Relaxed crystal structures

CsCrBr3 (Cmcm), relaxed in r2SCAN+rVV10:
{"group": "Cmcm", "cell": {"a": 7.672, "b": 12.841, "c": 6.313}, "sites": [["Cs", "4c", 0, 0.3413, 0.25], ["Cr", "4a", 0, 0, 0], ["Br", "4c", 0, 0.8457, 0.25], ["Br", "8g", 0.2452, 0.0892, 0.25]]}

RbNiBr3 (Pm-3m), relaxed in r2SCAN+rVV10:
{"group": "Pm-3m", "cell": {"a": 5.098}, "sites": [["Rb", "1a", 0, 0, 0], ["Ni", "1b", 0.5, 0.5, 0.5], ["Br", "3c", 0, 0.5, 0.5]]}

KNiBr3 (I4/mcm), relaxed in r2SCAN+rVV10:
{"group": "I4/mcm", "cell": {"a": 6.994, "c": 10.462}, "sites": [["K", "4b", 0, 0.5, 0.25], ["Ni", "4c", 0, 0, 0], ["Br", "4a", 0, 0, 0.25], ["Br", "8h", 0.1987, 0.6987, 0]]}

RbCoBr3 (I4/mcm), relaxed in r2SCAN+rVV10:
{"group": "I4/mcm", "cell": {"a": 7.238, "c": 10.468}, "sites": [["Rb", "4b", 0, 0.5, 0.25], ["Co", "4c", 0, 0, 0], ["Br", "4a", 0, 0, 0.25], ["Br", "8h", 0.2206, 0.7206, 0]]}

RbCoBr3 (R-3c), relaxed in r2SCAN+rVV10:
{"group": "R-3c", "cell": {"a": 7.322, "c": 17.674}, "sites": [["Rb", "6a", 0, 0, 0.25], ["Co", "6b", 0, 0, 0], ["Br", "18e", 0.4758, 0, 0.25]]}

TlCoBr3 (R-3c), relaxed in r2SCAN+rVV10:
{"group": "R-3c", "cell": {"a": 7.281, "c": 17.312}, "sites": [["Tl", "6a", 0, 0, 0.25], ["Co", "6b", 0, 0, 0], ["Br", "18e", 0.4531, 0, 0.25]]}

KCoBr3 (R-3c), relaxed in r2SCAN+rVV10:
{"group": "R-3c", "cell": {"a": 7.292, "c": 17.249}, "sites": [["K", "6a", 0, 0, 0.25], ["Co", "6b", 0, 0, 0], ["Br", "18e", 0.4424, 0, 0.25]]}

RbMnBr3 (Pm-3m), relaxed in r2SCAN:
{"group": "Pm-3m", "cell": {"a": 5.334}, "sites": [["Rb", "1a", 0, 0, 0], ["Mn", "1b", 0.5, 0.5, 0.5], ["Br", "3c", 0, 0.5, 0.5]]}

RbCrBr3 (Pm-3m), relaxed in r2SCAN+rVV10:
{"group": "Pm-3m", "cell": {"a": 5.233}, "sites": [["Rb", "1a", 0, 0, 0], ["Cr", "1b", 0.5, 0.5, 0.5], ["Br", "3c", 0, 0.5, 0.5]]}

TlFeBr3 (Imma), relaxed in r2SCAN:
{"group": "Imma", "cell": {"a": 7.352, "b": 10.334, "c": 7.362}, "sites": [["Tl", "4e", 0, 0.25, 0.5085], ["Fe", "4a", 0, 0, 0], ["Br", "4e", 0, 0.25, 0.0603], ["Br", "8g", 0.25, -0.0315, 0.25]]}
